Relaxed point defects in Sr3BN3 (P4/mmm)

Each is one defect in a periodic cell, named by the atoms that it adds and removes. Nearby atoms may have rearranged, and its site needn't be the most stable one. Unless it was free, the lattice is the bulk crystal's, which may come from another functional.

One N vacancy (B8N23Sr24, charge +3), relaxed in r2SCAN:
55
Lattice="-7.6497 -7.6497 0 7.6497 -7.6497 0 0 -7.6497 8.395" pbc="T T T"
N -1.768 -13.389 0
Sr -0.164 -11.308 -0.001
Sr 3.984 -11.306 0
N -1.914 -9.561 0
N -5.738 -9.422 0
Sr 3.812 -7.636 -0.001
Sr 0.011 -3.838 0
Sr -0.164 -0.169 0.001
Sr -1.894 -13.39 2.425
Sr 1.913 -9.58 2.429
Sr -5.739 -9.547 2.431
Sr -1.933 -5.737 2.43
Sr 1.916 -5.74 2.408
Sr 1.912 -13.388 2.486
Sr -1.915 -9.566 2.46
Sr 5.733 -9.563 2.459
N 0.041 -15.263 2.841
N -3.815 -11.466 2.847
N 0.041 -11.515 2.842
N 3.784 -11.515 2.843
N -0.012 -7.661 2.845
N 3.835 -7.66 2.847
N -3.865 -7.613 2.842
N -0.01 -3.816 2.845
B 0.014 -15.287 4.196
B 3.81 -15.287 4.196
B -3.84 -11.489 4.196
B 0.013 -11.49 4.196
B 3.81 -11.49 4.197
B 0.012 -7.637 4.195
B 3.81 -7.636 4.197
B 0.013 -3.839 4.195
N 0.039 -19.164 5.549
N -0.012 -15.309 5.546
N 3.834 -15.311 5.546
N -0.013 -11.466 5.546
N 3.834 -11.466 5.547
N 0.039 -7.611 5.549
N -3.868 -15.261 5.551
N -3.868 -11.513 5.551
Sr -1.913 -17.213 5.933
Sr -5.74 -13.388 5.906
Sr -1.912 -9.562 5.932
Sr 1.912 -17.228 5.962
Sr -1.933 -13.389 5.963
Sr 1.91 -13.387 5.984
Sr 5.754 -13.387 5.966
Sr 1.914 -9.547 5.961
N 1.911 -17.355 8.394
Sr -3.665 -15.469 8.391
Sr 0.014 -15.29 8.394
N -2.056 -13.388 8.393
N 1.909 -13.387 8.394
Sr 3.814 -11.491 8.39
N -1.912 -9.565 8.392
